Relaxed point defects in Ba5Te2O11 (Immm)

Each is one defect in a periodic cell, named by the atoms that it adds and removes. Nearby atoms may have rearranged, and its site needn't be the most stable one. Unless it was free, the lattice is the bulk crystal's, which may come from another functional.

One interstitial H atom (Ba20HO44Te8, charge +1), loosely relaxed in r2SCAN+rVV10:
73
Lattice="0 5.8669 8.0517 0 5.8669 -8.0517 -12.5843 0 0" pbc="T T T"
O -11.012 5.853 -6.194
O -1.544 5.932 -6.153
Ba -8.174 5.813 -6.084
Ba -4.399 5.906 -6.061
O -12.572 2.987 -4.028
Te -4.728 2.961 -4.027
O -9.152 4.275 -4.027
O -6.301 4.25 -4.027
O -3.441 4.358 -4.027
Ba -12.547 5.747 -4.026
O -9.14 7.343 -4.027
O -6.272 7.476 -4.027
O -3.423 7.475 -4.027
Te -7.86 8.743 -4.027
O -7.848 2.908 -2.133
O -4.719 2.962 -2.132
O -7.865 8.741 -2.127
O -4.734 8.837 -2.131
Ba -10.644 2.913 -2.04
Ba -1.932 2.995 -2.019
Ba -8.175 5.813 -1.969
Ba -4.399 5.907 -1.993
Ba -1.956 8.858 -2.008
O -11.012 5.853 -1.859
O -1.544 5.931 -1.9
Ba -10.593 8.693 -1.926
O -9.717 1.31 -0.075
Te -1.549 0.042 0.003
O -12.553 1.314 -0.041
O -2.838 1.438 0
Ba -6.286 2.924 -0.003
O -9.74 4.428 0.003
O -2.87 4.541 -0.018
O -0.035 4.54 -0.01
Te -11.044 5.813 0.04
O -6.292 5.859 0.001
Te -1.55 5.909 -0.005
O -12.554 7.181 0.04
O -2.839 7.304 -0.003
Ba -6.286 8.792 0.002
O -9.739 10.295 -0.004
O -2.869 10.408 0.016
O -0.034 10.407 0.009
Te -11.043 11.68 -0.041
O -6.291 11.726 -0.003
O -9.718 7.177 0.073
Ba -10.595 2.827 1.925
O -11.053 5.764 1.934
O -1.582 5.887 1.889
Ba -1.956 2.992 2.006
Ba -8.186 5.824 2.005
Ba -4.407 5.913 1.98
Ba -10.643 8.78 2.038
Ba -1.933 8.862 2.017
O -7.866 2.875 2.125
O -4.733 2.971 2.129
O -7.848 8.775 2.131
O -4.719 8.829 2.13
O -12.561 2.959 4.025
Te -4.753 2.965 4.025
H -11.888 3.66 4.029
O -9.197 4.225 4.025
O -6.343 4.237 4.025
O -3.468 4.364 4.025
Ba -0.105 6.184 4.025
O -9.131 7.385 4.025
O -6.262 7.482 4.025
O -3.405 7.463 4.025
Te -7.83 8.774 4.025
Ba -8.185 5.824 6.045
O -11.052 5.763 6.116
Ba -4.407 5.912 6.07
O -1.581 5.887 6.161

One interstitial H atom (Ba20HO44Te8, charge -1), loosely relaxed in r2SCAN+rVV10:
73
Lattice="0 5.8669 8.0517 0 5.8669 -8.0517 -12.5843 0 0" pbc="T T T"
O -10.962 5.818 -6.147
O -1.629 5.82 -6.147
Ba -8.192 5.874 -6.072
Ba -4.397 5.875 -6.07
O -0.001 8.323 -4.297
Ba -0.002 5.791 -4.052
Te -7.842 2.943 -4.032
Te -4.738 2.943 -4.032
O -9.143 4.323 -4.019
O -6.29 4.261 -4.023
O -3.437 4.323 -4.019
O -9.107 7.409 -4.042
O -3.472 7.409 -4.041
O -6.29 7.493 -4.032
O -7.848 2.933 -2.137
O -4.732 2.934 -2.137
Ba -10.717 8.732 -2.099
Ba -1.864 8.737 -2.095
O -7.834 8.805 -2.133
O -4.746 8.805 -2.133
Ba -10.673 2.954 -2.03
Ba -1.908 2.952 -2.029
Ba -8.202 5.881 -1.978
Ba -4.38 5.882 -1.978
O -11.019 5.89 -1.877
O -1.563 5.892 -1.877
O -9.759 10.36 -0.077
O -2.834 10.361 -0.074
Te -11.029 0.038 0.01
O -6.293 0.012 -0.013
Te -1.563 0.038 0.011
Ba -6.29 2.917 -0.003
O -9.713 4.498 -0.014
O -2.869 4.5 -0.014
O 0.001 4.552 -0.009
Te -11.029 5.866 0.016
O -6.291 5.886 -0.006
Te -1.553 5.867 0.017
O -12.582 7.186 0.038
O -9.727 7.25 0.034
O -2.854 7.253 0.034
Ba -6.29 8.805 -0.003
O -9.689 1.399 0.082
O -2.902 1.4 0.081
O -0.004 1.365 0.102
O -0.004 10.494 0.053
O -11.012 5.837 1.905
O -1.57 5.838 1.905
Ba -8.201 5.857 1.984
Ba -4.38 5.858 1.985
Ba -10.683 8.821 2.024
Ba -1.899 8.821 2.024
Ba -10.697 2.922 2.056
Ba -1.884 2.921 2.052
O -7.83 2.964 2.133
O -4.75 2.965 2.134
O -7.853 8.829 2.124
O -4.727 8.83 2.124
Te -7.836 2.944 4.025
Te -4.744 2.944 4.026
O -9.144 4.318 4.032
O -6.29 4.271 4.036
O -3.435 4.317 4.033
O -9.134 7.424 4.008
O -3.446 7.424 4.009
O -6.29 7.498 4.005
O 0.001 8.738 4.021
Ba 0 5.923 4.069
H -12.583 4.192 5.593
Ba -8.221 5.864 6.073
Ba -4.368 5.864 6.07
O -10.982 6.109 6.187
O -1.609 6.104 6.187

One interstitial H atom (Ba20HO44Te8, atomic moments summing to 0.8 μB), loosely relaxed in r2SCAN+rVV10:
73
Lattice="0 5.8669 8.0517 0 5.8669 -8.0517 -12.5843 0 0" pbc="T T T"
O -10.988 5.836 -6.15
Ba -8.178 5.803 -6.091
Ba -4.407 5.918 -6.059
O -1.587 5.942 -6.147
O -12.58 2.989 -4.027
Te -4.704 2.97 -4.027
O -9.132 4.263 -4.027
O -6.282 4.253 -4.027
O -3.428 4.374 -4.027
Ba -0.004 5.75 -4.027
O -9.096 7.332 -4.027
O -6.222 7.476 -4.027
O -3.392 7.488 -4.027
Te -7.82 8.736 -4.027
O -12.552 8.798 -4.026
O -7.825 2.897 -2.13
O -4.706 2.974 -2.135
O -7.83 8.731 -2.124
O -4.71 8.851 -2.131
Ba -10.639 2.905 -2.045
Ba -1.926 3.003 -1.984
Ba -8.178 5.803 -1.963
Ba -4.406 5.918 -1.995
Ba -1.937 8.865 -1.972
O -10.988 5.836 -1.903
O -1.586 5.942 -1.907
Ba -10.572 8.682 -1.932
O -9.691 1.313 -0.077
Te -1.579 0.052 0.005
O -2.896 1.437 0.001
O -0.062 1.368 -0.037
Ba -6.25 2.925 -0.002
O -9.711 4.404 0.002
O -0.142 4.499 -0.014
O -2.929 4.565 -0.02
Te -11.04 5.802 0.043
O -6.302 5.851 0.006
Te -1.579 5.918 -0.007
O -0.061 7.234 0.035
O -2.895 7.304 -0.002
Ba -6.25 8.793 0.001
O -9.711 10.271 -0.003
O -2.93 10.433 0.018
O -0.144 10.365 0.013
Te -11.04 11.669 -0.044
O -6.303 11.718 -0.008
O -9.691 7.18 0.075
Ba -10.572 2.815 1.931
O -1.62 5.897 1.893
Ba -1.937 2.998 1.97
O -11.032 5.74 1.984
Ba -8.195 5.815 2.002
Ba -4.41 5.919 1.983
Ba -10.639 8.772 2.044
Ba -1.926 8.87 1.982
O -7.83 2.864 2.122
O -4.71 2.984 2.13
O -7.825 8.764 2.128
O -4.706 8.841 2.132
Te -4.716 2.977 4.025
H -11.926 3.675 4.025
O -9.163 4.211 4.025
O -6.307 4.244 4.025
O -3.44 4.379 4.025
Ba -0.15 6.201 4.025
O -9.104 7.375 4.025
O -6.228 7.481 4.025
O -3.383 7.475 4.025
Te -7.808 8.767 4.025
Ba -8.196 5.815 6.048
O -11.032 5.74 6.065
Ba -4.41 5.919 6.067
O -1.62 5.897 6.157
